Relaxed point defects in Hf2ZrN2 (R-3m)

Each is one defect in a periodic cell, named by the atoms that it adds and removes. Nearby atoms may have rearranged, and its site needn't be the most stable one. Unless it was free, the lattice is the bulk crystal's, which may come from another functional.

One Hf vacancy (Hf23N24Zr12, net moment 1.5 μB), relaxed in r2SCAN:
59
Lattice="4.8449 -8.3917 0 1.615 6.5269 7.7892 -9.6899 -5.5945 0" pbc="T T T"
Zr 1.652 -8.41 0.048
Zr 3.222 -5.601 0.003
Zr -4.834 -2.791 0.012
Zr -1.612 -2.756 0.048
Zr 1.605 -2.8 0.003
Zr -4.874 -8.409 0.053
N -4.834 -12.114 1.333
N -3.222 -9.317 1.322
N -0.005 -9.317 1.334
N -8.064 -6.521 1.333
N -4.835 -6.524 1.322
N -1.608 -6.523 1.325
N 1.627 -6.528 1.344
N -6.463 -3.732 1.343
N -3.227 -3.737 1.334
N 0.005 -3.718 1.344
N -6.479 -9.335 1.35
N -1.588 -0.917 1.376
Hf -4.842 -10.261 2.633
Hf -6.463 -7.454 2.633
Hf -3.227 -7.457 2.614
Hf 0.001 -7.454 2.628
Hf 3.226 -7.442 2.593
Hf -4.833 -4.663 2.629
Hf -1.61 -4.663 2.628
Hf 1.619 -4.659 2.642
Hf -8.041 -4.642 2.567
Hf -6.455 -1.854 2.629
Hf -3.229 -1.864 2.646
Hf 0.013 -1.877 2.593
Hf -1.612 -8.391 5.154
Hf -3.227 -5.592 5.154
Hf 0.012 -5.587 5.181
Hf -4.863 -2.808 5.169
Hf -1.633 -2.762 5.203
Hf 1.645 -2.761 5.202
Hf 4.86 -2.788 5.166
Hf -3.208 -0.033 5.203
Hf 3.206 -0.034 5.193
Hf -1.569 2.806 5.202
Hf 1.574 2.794 5.193
N -3.231 -3.717 6.45
N 0.007 -3.69 6.447
N -4.834 -0.939 6.45
N 3.198 1.846 6.445
N -3.192 1.851 6.447
N -1.602 -6.519 6.453
N 3.231 -3.729 6.453
N -1.695 -0.979 6.522
N 1.697 -0.976 6.524
N 4.841 -0.926 6.452
N 0.003 1.958 6.524
N 1.618 4.656 6.452
Zr -3.213 -7.45 7.779
Zr -1.613 -4.646 7.785
Zr 0.006 -1.825 7.755
Zr -4.83 0.926 7.785
Zr -1.578 0.918 7.755
Zr 1.588 0.917 7.76

One Zr vacancy (Hf24N24Zr11), relaxed in r2SCAN:
59
Lattice="4.8449 -8.3917 0 1.615 6.5269 7.7892 -9.6899 -5.5945 0" pbc="T T T"
Zr -4.856 -8.398 0.013
Zr -1.616 -8.39 0
Zr 1.67 -8.391 0.004
Zr -3.229 -5.596 0
Zr 3.258 -5.643 0
Zr -4.845 -2.797 0
Zr -1.587 -2.75 0.004
Zr 1.587 -2.749 0
N -6.458 -9.323 1.334
N -3.227 -9.324 1.34
N -0.003 -9.325 1.334
N -4.844 -6.524 1.34
N -1.613 -6.526 1.335
N 1.626 -6.53 1.326
N -6.475 -3.739 1.33
N -3.232 -3.731 1.334
N 0.003 -3.719 1.326
N -4.847 -12.033 1.385
N -8 -6.573 1.385
N -1.69 -0.976 1.385
Hf -8.125 -4.691 2.535
Hf -4.844 -10.235 2.643
Hf -6.441 -7.469 2.643
Hf -3.221 -7.454 2.637
Hf 0.013 -7.462 2.616
Hf -4.859 -4.659 2.622
Hf 1.62 -4.659 2.608
Hf -1.611 -4.649 2.616
Hf -6.464 -1.878 2.622
Hf -3.248 -1.875 2.643
Hf -0.001 -1.823 2.554
Hf -1.579 0.911 2.554
Hf 0.018 -5.584 5.146
Hf 3.211 0.01 5.146
Hf 1.615 2.776 5.146
Hf -1.651 -8.37 5.235
Hf -3.229 -5.637 5.235
Hf 3.234 -5.581 5.168
Hf -4.85 -2.8 5.181
Hf -1.619 -2.81 5.174
Hf 1.629 -2.8 5.168
Hf -3.243 0.003 5.174
Hf -0.009 -0.005 5.152
Hf 4.895 -2.768 5.254
N -1.539 -6.483 6.404
N 1.614 -0.935 6.449
N 4.77 -0.886 6.404
N -0.003 1.865 6.449
N 1.618 4.574 6.404
N -3.233 -3.741 6.463
N 0.002 -3.728 6.455
N 3.245 -3.721 6.459
N -4.856 -0.93 6.463
N -1.617 -0.934 6.454
N -3.227 1.866 6.455
N 3.228 1.864 6.455
Zr -1.643 -4.709 7.786
Zr -4.9 0.931 7.786
Zr 1.626 0.939 7.776
